Relaxed structures from a DFT study of Zr(NMe2)4 adsorbed on amorphous Al2O3 with 7.2 OH per nm²

They can include metastable forms and reference structures, such as a clean host or a free molecule. Learned potentials proposed many of the starting structures, and made any amorphous part.

A slab (Al72C8H52N4O122Zr), relaxed in r2SCAN+rVV10 with the first 104 atoms held:
259
Lattice="14.9465 0 0 -0.4733 14.8365 0 0 0 36" pbc="T T F"
H 10.179 3.767 5
H 2.469 11.185 5
H 1.038 0.044 5.199
H 8.275 7.462 5.199
H 3.041 3.541 5.731
H 10.277 10.959 5.731
O 0.355 0.411 5.761
O 10.582 3.503 5.829
O 7.592 7.829 5.761
O 2.872 10.921 5.829
H 12.92 3.476 6.071
H 5.21 10.895 6.071
O 3.419 3.941 6.52
O 10.655 11.36 6.52
H 5.532 0.909 6.611
H 12.769 8.327 6.611
O 12.959 4.206 6.703
H 6.51 6.627 6.696
O 5.249 11.624 6.703
H 13.746 14.045 6.696
O 0.907 3.279 6.923
O 9.609 5.759 6.856
O 8.144 10.697 6.923
O 1.899 13.177 6.856
O 2.869 1.349 7.008
O 5.553 1.782 7.013
O 10.105 8.767 7.008
O 12.79 9.2 7.013
O 9.796 0.95 7.106
Al 0.861 1.464 7.097
Al 9.611 2.621 7.104
O 7.967 3.343 7.13
Al 11.228 4.802 7.081
O 2.086 8.368 7.106
Al 8.097 8.883 7.097
Al 1.901 10.039 7.104
O 0.257 10.761 7.13
Al 3.518 12.22 7.081
O 6.423 5.827 7.281
O 13.659 13.245 7.281
Al 8.091 5.105 7.485
Al 0.382 12.523 7.485
Al 4.02 2.601 7.626
O 11.853 6.381 7.639
Al 11.257 10.019 7.626
O 4.143 13.8 7.639
O 14.057 1.818 7.656
O 6.348 9.236 7.656
Al 2.06 4.405 7.78
Al 10.14 7.227 7.85
Al 9.296 11.824 7.78
Al 2.43 14.646 7.85
Al 14.329 3.701 7.858
Al 6.62 11.12 7.858
O 3.364 5.818 8.201
O 10.601 13.236 8.201
Al 6.812 2.434 8.336
O 10.482 3.667 8.326
Al 14.049 9.853 8.336
O 2.772 11.086 8.326
Al 10.332 0.011 8.432
O 1.192 0.202 8.424
Al 2.622 7.429 8.432
O 8.428 7.62 8.424
O 5.396 3.583 8.509
O 0.506 5.039 8.528
Al 5.085 5.312 8.5
O 12.633 11.001 8.509
O 7.743 12.458 8.528
Al 12.322 12.73 8.5
O 2.82 3.28 8.972
O 10.057 10.698 8.972
Al 12.64 7.015 9.114
Al 4.93 14.433 9.114
O 6.635 0.832 9.174
Al 13.199 1.683 9.16
O 8.344 5.219 9.245
O 13.872 8.251 9.174
Al 5.489 9.102 9.16
O 0.634 12.637 9.245
O 11.574 0.961 9.329
O 3.864 8.38 9.329
O 13.266 3.426 9.36
O 5.556 10.844 9.36
O 3.74 0.205 9.503
O 10.977 7.623 9.503
O 8.234 2.634 9.619
O 0.524 10.053 9.619
Al 7.493 6.851 9.739
O 1.411 7.275 9.674
Al -0.216 14.27 9.739
O 8.648 14.694 9.674
Al 9.451 3.925 9.782
Al 1.741 11.344 9.782
O 5.783 6.028 9.955
O 13.02 13.446 9.955
O 13.334 5.786 10.122
O 5.624 13.205 10.122
Al 0.323 5.853 10.183
Al 7.559 13.271 10.183
O 14.385 0.993 10.252
O 6.675 8.411 10.252
Al 7.978 1.094 10.604
Al 0.268 8.512 10.604
Al 2.654 3.532 10.64
Al 9.888 10.978 10.644
Al 12.509 4.33 10.699
Al 4.811 11.738 10.714
O 3 11.913 10.942
O 10.705 4.459 10.956
Al 2.926 0.383 11.081
Al 11.047 0.921 11.084
Al 10.179 7.835 11.089
Al 3.34 8.342 11.075
O 1.118 4.366 11.182
O 8.624 6.928 11.21
O 8.355 11.803 11.207
O 0.893 14.35 11.228
O 3.999 4.322 11.484
O 11.241 11.76 11.498
O 9.546 1.702 11.571
O 2.83 2.07 11.568
O 0.142 6.919 11.62
O 1.844 9.125 11.562
O 4.652 9.463 11.639
O 10.06 9.525 11.58
O 7.385 14.343 11.616
O 6.593 1.693 11.731
O 12.363 2.046 11.671
Al 5.18 5.739 11.684
Al 12.417 13.173 11.686
O 13.891 9.124 11.781
Al 13.954 1.243 11.898
Al 6.233 8.654 11.902
O 3.722 6.912 12.042
O 10.957 14.34 12.064
O 11.392 7.212 12.174
O 3.604 14.537 12.23
O 6.631 4.748 12.322
O 13.897 12.204 12.333
O 12.698 4.524 12.513
O 6.231 7.055 12.527
O 5.029 11.936 12.507
O 13.457 14.491 12.532
Al 5.419 0.74 12.74
Al 7.816 6.278 12.702
Al 0.095 13.708 12.728
Al 6.627 3.085 12.825
Al 10.826 4.846 12.813
Al 12.666 8.222 12.784
Al 13.899 10.544 12.836
Al 3.242 12.384 12.806
Al 0.669 3.862 12.86
Al 7.882 11.284 12.892
O 14.504 2.497 12.982
Al 3.672 3.434 13.03
O 6.779 9.916 12.977
Al 10.895 10.844 13.039
Al 9.473 2.04 13.317
O 9.097 5.144 13.334
Al 0.344 6.896 13.325
Al 1.796 9.511 13.3
Al 7.562 14.279 13.318
Al 4.847 10.27 13.416
O 1.464 12.661 13.398
O 5.031 2.407 13.502
Al 12.55 2.789 13.472
O 10.788 3.164 13.543
O 12.306 9.889 13.498
O 3.092 10.652 13.509
H 8.673 4.241 13.648
H 1.068 11.731 13.676
O 8.057 2.902 13.79
O 2.049 3.146 13.753
O 0.101 5.217 13.799
O 0.395 10.399 13.788
O 9.275 10.546 13.784
O 9.494 0.319 13.878
O 3.994 5.072 13.874
Al 3.516 6.99 13.906
O 13.626 7.23 13.922
O 8.564 7.453 13.912
O 1.801 7.768 13.859
O 11.187 12.498 13.907
O 7.348 12.625 13.876
Al 10.732 14.392 13.937
O 5.932 14.687 13.887
O 1.24 0.04 14.002
Al 13.158 5.449 14.084
O 4.597 8.538 14.119
O 12.307 1.096 14.184
O 11.378 5.758 14.327
O 3.735 13.183 14.432
Al 5.549 12.964 14.541
Al 1.485 1.681 14.617
Al 8.738 9.058 14.625
H 4.065 5.043 14.846
Al 2.195 14.011 14.801
O 13.107 3.806 14.941
Al 9.863 6.53 14.862
H 11.223 12.437 14.878
H 5.053 8.384 14.956
O 5.321 11.116 15.012
H 12.662 0.965 15.072
O 3.053 0.969 15.271
H 3.905 1.414 15.271
H 13.909 3.424 15.354
O 10.25 8.314 15.352
H 6.108 10.682 15.416
O 3.648 6.637 15.647
H 2.927 9.407 15.748
O 10.83 14.08 15.697
O 0.327 2.235 15.786
O 7.534 9.567 15.775
H 1.171 9.478 16.028
H 10.816 8.611 16.063
H 6.703 0.627 16.274
O 9.183 5.878 16.294
H 3.192 7.182 16.287
H 7.889 13.641 16.324
H 10.292 14.594 16.298
O 1.902 13.362 16.401
N 5.776 13.379 16.417
H 4.998 0.242 16.523
H 9.308 4.96 16.528
C 2.158 9.513 16.514
H 1.507 12.481 16.469
H 7.387 9.036 16.561
H 0.328 1.88 16.675
H 7.367 11.99 16.677
C 5.541 14.78 16.787
C 7.139 13.04 16.859
H 2.206 8.626 17.173
H 4.523 9.03 17.3
N 2.349 10.726 17.26
Zr 3.941 12.12 17.294
H 6.126 0.083 17.868
H 0.342 10.682 17.942
H 7.267 13.244 17.926
H 3.366 0.113 17.979
H 6.073 8.866 18.134
C 5.082 9.345 18.181
C 1.366 10.782 18.335
N 5.197 10.785 18.257
H 7.21 10.855 18.918
H 1.427 11.726 18.877
N 3.548 13.21 18.983
C 2.989 14.55 18.986
H 4.583 8.92 19.066
H 1.51 9.963 19.058
C 6.198 11.142 19.241
H 6.196 12.216 19.434
H 1.983 14.553 19.432
H 4.085 0.402 19.577
H 6.01 10.634 20.2
C 3.598 12.698 20.339
H 3.922 11.66 20.353
H 2.603 12.747 20.808
H 4.278 13.287 20.973

A slab (Al72C8H52N4O122Zr), relaxed in r2SCAN+rVV10 with the first 104 atoms held:
259
Lattice="14.9465 0 0 -0.4733 14.8365 0 0 0 36" pbc="T T F"
H 10.179 3.767 5
H 2.469 11.185 5
H 1.038 0.044 5.199
H 8.275 7.462 5.199
H 3.041 3.541 5.731
H 10.277 10.959 5.731
O 0.355 0.411 5.761
O 10.582 3.503 5.829
O 7.592 7.829 5.761
O 2.872 10.921 5.829
H 12.92 3.476 6.071
H 5.21 10.895 6.071
O 3.419 3.941 6.52
O 10.655 11.36 6.52
H 5.532 0.909 6.611
H 12.769 8.327 6.611
O 12.959 4.206 6.703
H 6.51 6.627 6.696
O 5.249 11.624 6.703
H 13.746 14.045 6.696
O 0.907 3.279 6.923
O 9.609 5.759 6.856
O 8.144 10.697 6.923
O 1.899 13.177 6.856
O 2.869 1.349 7.008
O 5.553 1.782 7.013
O 10.105 8.767 7.008
O 12.79 9.2 7.013
O 9.796 0.95 7.106
Al 0.861 1.464 7.097
Al 9.611 2.621 7.104
O 7.967 3.343 7.13
Al 11.228 4.802 7.081
O 2.086 8.368 7.106
Al 8.097 8.883 7.097
Al 1.901 10.039 7.104
O 0.257 10.761 7.13
Al 3.518 12.22 7.081
O 6.423 5.827 7.281
O 13.659 13.245 7.281
Al 8.091 5.105 7.485
Al 0.382 12.523 7.485
Al 4.02 2.601 7.626
O 11.853 6.381 7.639
Al 11.257 10.019 7.626
O 4.143 13.8 7.639
O 14.057 1.818 7.656
O 6.348 9.236 7.656
Al 2.06 4.405 7.78
Al 10.14 7.227 7.85
Al 9.296 11.824 7.78
Al 2.43 14.646 7.85
Al 14.329 3.701 7.858
Al 6.62 11.12 7.858
O 3.364 5.818 8.201
O 10.601 13.236 8.201
Al 6.812 2.434 8.336
O 10.482 3.667 8.326
Al 14.049 9.853 8.336
O 2.772 11.086 8.326
Al 10.332 0.011 8.432
O 1.192 0.202 8.424
Al 2.622 7.429 8.432
O 8.428 7.62 8.424
O 5.396 3.583 8.509
O 0.506 5.039 8.528
Al 5.085 5.312 8.5
O 12.633 11.001 8.509
O 7.743 12.458 8.528
Al 12.322 12.73 8.5
O 2.82 3.28 8.972
O 10.057 10.698 8.972
Al 12.64 7.015 9.114
Al 4.93 14.433 9.114
O 6.635 0.832 9.174
Al 13.199 1.683 9.16
O 8.344 5.219 9.245
O 13.872 8.251 9.174
Al 5.489 9.102 9.16
O 0.634 12.637 9.245
O 11.574 0.961 9.329
O 3.864 8.38 9.329
O 13.266 3.426 9.36
O 5.556 10.844 9.36
O 3.74 0.205 9.503
O 10.977 7.623 9.503
O 8.234 2.634 9.619
O 0.524 10.053 9.619
Al 7.493 6.851 9.739
O 1.411 7.275 9.674
Al -0.216 14.27 9.739
O 8.648 14.694 9.674
Al 9.451 3.925 9.782
Al 1.741 11.344 9.782
O 5.783 6.028 9.955
O 13.02 13.446 9.955
O 13.334 5.786 10.122
O 5.624 13.205 10.122
Al 0.323 5.853 10.183
Al 7.559 13.271 10.183
O 14.385 0.993 10.252
O 6.675 8.411 10.252
Al 7.978 1.094 10.604
Al 0.268 8.512 10.604
Al 2.665 3.553 10.642
Al 12.508 4.333 10.695
Al 9.869 10.916 10.665
Al 4.81 11.747 10.698
O 10.701 4.452 10.966
O 3.005 11.88 10.954
Al 2.946 0.41 11.087
Al 11.045 0.929 11.071
Al 10.107 7.816 11.059
Al 3.361 8.346 11.091
O 1.125 4.375 11.19
O 8.602 6.83 11.206
O 8.367 11.854 11.175
O 0.911 14.364 11.218
O 9.625 9.42 11.438
O 4.004 4.343 11.503
O 11.228 11.687 11.543
O 9.547 1.709 11.568
O 2.834 2.098 11.577
O 0.143 6.925 11.617
O 1.856 9.125 11.57
O 7.367 14.356 11.615
O 12.367 2.039 11.679
Al 5.187 5.758 11.688
O 4.686 9.453 11.686
Al 12.399 13.169 11.726
O 6.627 1.701 11.767
O 13.889 9.131 11.794
Al 13.966 1.243 11.893
Al 6.303 8.666 11.901
O 10.952 14.356 12.033
O 3.72 6.92 12.07
O 11.346 7.321 12.185
O 3.664 14.596 12.191
O 13.92 12.209 12.302
O 6.629 4.762 12.351
O 12.692 4.519 12.505
O 6.232 7.072 12.536
O 5.011 11.946 12.51
O 13.469 14.5 12.541
Al 7.809 6.269 12.715
Al 0.109 13.717 12.713
Al 5.432 0.772 12.781
Al 6.642 3.101 12.843
Al 10.813 4.806 12.82
Al 12.63 8.284 12.811
Al 13.921 10.561 12.823
Al 7.979 11.256 12.825
Al 3.156 12.297 12.806
Al 0.679 3.858 12.87
O 14.495 2.509 12.973
Al 3.679 3.434 13.041
O 6.832 9.926 12.98
Al 9.477 2.034 13.309
Al 0.319 6.905 13.32
Al 1.791 9.488 13.312
Al 11.039 11.162 13.261
O 1.432 12.613 13.35
Al 7.593 14.278 13.309
O 9.095 5.142 13.38
O 5.057 2.438 13.513
Al 12.568 2.783 13.455
O 12.33 9.971 13.533
Al 4.866 10.201 13.46
O 3.109 10.606 13.539
O 10.799 3.142 13.558
H 8.673 4.234 13.697
H 1.017 11.701 13.671
O 8.072 2.902 13.813
O 2.057 3.139 13.771
O 0.092 5.222 13.795
O 0.396 10.382 13.81
O 9.399 10.628 13.763
O 7.372 12.603 13.782
O 9.513 0.314 13.876
O 3.962 5.084 13.917
Al 3.495 6.981 13.931
O 13.602 7.241 13.915
O 8.575 7.47 13.898
O 1.775 7.764 13.883
Al 10.798 14.38 13.928
O 5.936 14.625 13.919
O 1.3 0.039 13.97
O 11.416 12.716 13.951
Al 13.153 5.45 14.065
Al 5.487 12.839 14.09
O 12.323 1.087 14.218
O 4.59 8.514 14.193
O 11.381 5.74 14.3
O 3.715 13.167 14.353
Al 8.858 9.091 14.545
Al 1.542 1.656 14.637
Al 9.877 6.535 14.823
Al 2.186 13.945 14.842
O 13.11 3.799 14.936
H 3.989 5.034 14.889
O 5.441 11.195 14.948
H 4.796 8.432 15.133
H 12.482 1.125 15.169
O 10.364 8.307 15.237
O 3.067 0.902 15.307
H 13.925 3.431 15.336
H 6.271 10.821 15.31
H 11.836 12.334 15.6
O 3.556 6.693 15.701
H 3.799 1.252 15.813
O 0.383 2.236 15.794
O 7.746 9.653 15.766
O 10.553 14.354 15.825
H 10.939 8.589 15.947
H 10.266 0.098 15.96
H 14.191 11.855 15.951
H 13.724 13.549 16.106
H 12.5 10.131 16.17
H 8.596 12.474 16.207
O 9.234 5.952 16.306
H 2.886 7.096 16.252
O 1.543 13.261 16.29
H 7.488 9.013 16.432
C 13.605 12.56 16.549
H 9.333 5.037 16.56
N 12.177 12.186 16.571
H 1.963 12.465 16.616
H 0.352 1.848 16.669
H 7.262 13.544 16.661
H 13.357 0.683 16.946
C 12.01 10.767 16.918
H 10.943 10.526 16.967
C 8 12.823 17.055
H 7.442 11.955 17.435
H 12.698 2.205 17.576
H 14.018 12.576 17.559
C 13.089 1.216 17.865
H 12.443 10.577 17.899
Zr 10.859 13.567 17.89
N 8.828 13.422 18.079
H 14.029 1.384 18.417
N 12.154 0.447 18.65
H 7.311 14.565 19.009
C 8.07 13.806 19.248
H 9.53 11.221 19.5
N 11.277 12.382 19.558
H 7.546 12.946 19.689
H 11.446 2.02 19.88
H 10.995 10.302 19.898
C 11.916 1.029 19.951
C 10.482 11.269 20.032
H 13.121 13.308 19.956
H 8.728 14.221 20.015
H 13.146 11.541 20.135
C 12.532 12.447 20.279
H 11.262 0.384 20.541
H 12.855 1.15 20.512
H 10.268 11.36 21.108
H 12.366 12.54 21.364

A slab (Al72C8H52N4O122Zr), relaxed in r2SCAN+rVV10 with the first 104 atoms held:
259
Lattice="14.9465 0 0 -0.4733 14.8365 0 0 0 36" pbc="T T F"
H 10.179 3.767 5
H 2.469 11.185 5
H 1.038 0.044 5.199
H 8.275 7.462 5.199
H 3.041 3.541 5.731
H 10.277 10.959 5.731
O 0.355 0.411 5.761
O 10.582 3.503 5.829
O 7.592 7.829 5.761
O 2.872 10.921 5.829
H 12.92 3.476 6.071
H 5.21 10.895 6.071
O 3.419 3.941 6.52
O 10.655 11.36 6.52
H 5.532 0.909 6.611
H 12.769 8.327 6.611
O 12.959 4.206 6.703
H 6.51 6.627 6.696
O 5.249 11.624 6.703
H 13.746 14.045 6.696
O 0.907 3.279 6.923
O 9.609 5.759 6.856
O 8.144 10.697 6.923
O 1.899 13.177 6.856
O 2.869 1.349 7.008
O 5.553 1.782 7.013
O 10.105 8.767 7.008
O 12.79 9.2 7.013
O 9.796 0.95 7.106
Al 0.861 1.464 7.097
Al 9.611 2.621 7.104
O 7.967 3.343 7.13
Al 11.228 4.802 7.081
O 2.086 8.368 7.106
Al 8.097 8.883 7.097
Al 1.901 10.039 7.104
O 0.257 10.761 7.13
Al 3.518 12.22 7.081
O 6.423 5.827 7.281
O 13.659 13.245 7.281
Al 8.091 5.105 7.485
Al 0.382 12.523 7.485
Al 4.02 2.601 7.626
O 11.853 6.381 7.639
Al 11.257 10.019 7.626
O 4.143 13.8 7.639
O 14.057 1.818 7.656
O 6.348 9.236 7.656
Al 2.06 4.405 7.78
Al 10.14 7.227 7.85
Al 9.296 11.824 7.78
Al 2.43 14.646 7.85
Al 14.329 3.701 7.858
Al 6.62 11.12 7.858
O 3.364 5.818 8.201
O 10.601 13.236 8.201
Al 6.812 2.434 8.336
O 10.482 3.667 8.326
Al 14.049 9.853 8.336
O 2.772 11.086 8.326
Al 10.332 0.011 8.432
O 1.192 0.202 8.424
Al 2.622 7.429 8.432
O 8.428 7.62 8.424
O 5.396 3.583 8.509
O 0.506 5.039 8.528
Al 5.085 5.312 8.5
O 12.633 11.001 8.509
O 7.743 12.458 8.528
Al 12.322 12.73 8.5
O 2.82 3.28 8.972
O 10.057 10.698 8.972
Al 12.64 7.015 9.114
Al 4.93 14.433 9.114
O 6.635 0.832 9.174
Al 13.199 1.683 9.16
O 8.344 5.219 9.245
O 13.872 8.251 9.174
Al 5.489 9.102 9.16
O 0.634 12.637 9.245
O 11.574 0.961 9.329
O 3.864 8.38 9.329
O 13.266 3.426 9.36
O 5.556 10.844 9.36
O 3.74 0.205 9.503
O 10.977 7.623 9.503
O 8.234 2.634 9.619
O 0.524 10.053 9.619
Al 7.493 6.851 9.739
O 1.411 7.275 9.674
Al -0.216 14.27 9.739
O 8.648 14.694 9.674
Al 9.451 3.925 9.782
Al 1.741 11.344 9.782
O 5.783 6.028 9.955
O 13.02 13.446 9.955
O 13.334 5.786 10.122
O 5.624 13.205 10.122
Al 0.323 5.853 10.183
Al 7.559 13.271 10.183
O 14.385 0.993 10.252
O 6.675 8.411 10.252
Al 7.978 1.094 10.604
Al 0.268 8.512 10.604
Al 2.665 3.555 10.646
Al 9.9 10.974 10.641
Al 12.512 4.323 10.704
Al 4.798 11.748 10.7
O 10.704 4.466 10.954
O 2.992 11.887 10.96
Al 2.934 0.413 11.083
Al 11.051 0.926 11.084
Al 10.178 7.832 11.088
Al 3.339 8.335 11.084
O 1.132 4.385 11.191
O 8.62 6.936 11.212
O 8.364 11.798 11.191
O 0.916 14.335 11.202
O 4.008 4.336 11.514
O 11.241 11.76 11.499
O 9.547 1.7 11.571
O 2.817 2.095 11.566
O 12.357 2.06 11.649
O 0.145 6.925 11.619
O 1.844 9.124 11.57
O 10.054 9.522 11.577
O 7.381 14.34 11.622
Al 5.188 5.749 11.69
O 4.651 9.463 11.667
Al 12.422 13.173 11.689
O 6.64 1.704 11.759
O 13.88 9.117 11.774
Al 13.945 1.247 11.896
Al 6.248 8.66 11.897
O 3.725 6.919 12.068
O 10.966 14.348 12.07
O 11.38 7.2 12.181
O 3.663 14.615 12.184
O 6.65 4.772 12.327
O 13.891 12.19 12.32
O 12.699 4.545 12.513
O 6.233 7.071 12.534
O 4.99 11.958 12.512
O 13.47 14.488 12.527
Al 7.822 6.295 12.714
Al 0.112 13.709 12.701
Al 5.432 0.793 12.76
Al 6.651 3.113 12.834
Al 10.844 4.87 12.812
Al 12.664 8.207 12.786
Al 13.889 10.533 12.831
Al 3.127 12.301 12.818
O 14.479 2.529 12.936
Al 0.689 3.846 12.873
Al 7.925 11.261 12.87
O 6.777 9.934 12.958
Al 10.911 10.853 13.045
Al 3.676 3.435 13.065
Al 9.488 2.061 13.313
O 9.113 5.168 13.345
Al 0.341 6.882 13.323
Al 1.778 9.481 13.313
Al 7.598 14.302 13.325
O 1.403 12.601 13.391
O 5.068 2.446 13.497
Al 12.569 2.81 13.466
O 10.804 3.176 13.535
O 12.304 9.876 13.499
Al 4.845 10.213 13.454
O 3.088 10.611 13.542
H 8.696 4.263 13.665
H 0.986 11.679 13.682
O 8.078 2.924 13.804
O 2.06 3.126 13.778
O 0.117 5.211 13.803
O 0.375 10.361 13.803
O 9.295 10.545 13.788
O 7.351 12.626 13.803
O 1.323 0.065 13.881
O 9.518 0.34 13.886
O 3.973 5.088 13.926
Al 3.502 6.98 13.938
O 13.629 7.222 13.923
O 8.569 7.469 13.928
O 1.788 7.759 13.881
O 11.212 12.501 13.902
O 5.928 14.647 13.906
Al 10.77 14.413 13.951
Al 13.171 5.437 14.103
Al 5.473 12.858 14.083
O 12.348 1.113 14.178
O 4.593 8.521 14.175
O 11.39 5.761 14.344
O 3.697 13.215 14.34
Al 1.505 1.656 14.674
Al 8.772 9.064 14.655
Al 2.206 14.081 14.815
O 13.12 3.804 14.941
H 4.011 5.028 14.898
Al 9.869 6.523 14.867
O 5.401 11.212 14.935
H 11.286 12.443 14.871
H 12.902 0.957 14.956
H 4.88 8.418 15.092
H 13.915 3.369 15.345
H 6.207 10.824 15.339
O 10.273 8.306 15.368
O 2.901 0.928 15.546
O 0.187 2.171 15.685
O 3.583 6.696 15.704
O 10.856 14.052 15.69
H 5.135 0.264 15.826
O 7.576 9.618 15.789
H 10.85 8.594 16.075
O 9.167 5.867 16.289
H 2.958 7.137 16.278
H 10.571 14.696 16.336
O 1.814 13.5 16.44
H 7.159 1.284 16.541
H 0.362 1.839 16.604
H 2.753 3.413 16.626
H 9.35 4.967 16.554
H 7.394 9.076 16.558
H 6.535 13.778 16.615
H 1.821 12.588 16.732
N 5.325 0.241 16.824
H 5.719 2.304 16.768
H 4.945 12.976 16.796
C 6.21 1.386 17.084
C 5.552 13.825 17.112
H 4.26 4.131 17.241
H -0.344 14.004 17.357
C 3.318 3.638 17.535
H 13.819 0.365 17.694
Zr 2.919 0.592 17.675
C 14.308 14.794 18.046
N 0.857 0.994 18.119
H 2.739 4.392 18.092
H 6.415 1.45 18.152
H 3.521 12.283 18.249
H 5.718 13.739 18.186
N 3.552 2.446 18.325
H 14.396 2.489 18.659
C 0.397 2.049 19.009
H 14.116 14.341 19.031
H 1.138 2.845 19.078
C 3.2 12.653 19.224
N 2.863 14.05 19.166
H 5.198 3.306 19.332
C 4.258 2.773 19.543
H 2.342 12.042 19.552
H 4.017 12.449 19.934
H 0.207 1.671 20.027
H 4.507 1.871 20.106
H 3.662 3.43 20.197
H 2.483 0.715 20.383
C 2.347 14.511 20.443
H 1.487 13.911 20.778
H 3.112 14.465 21.234
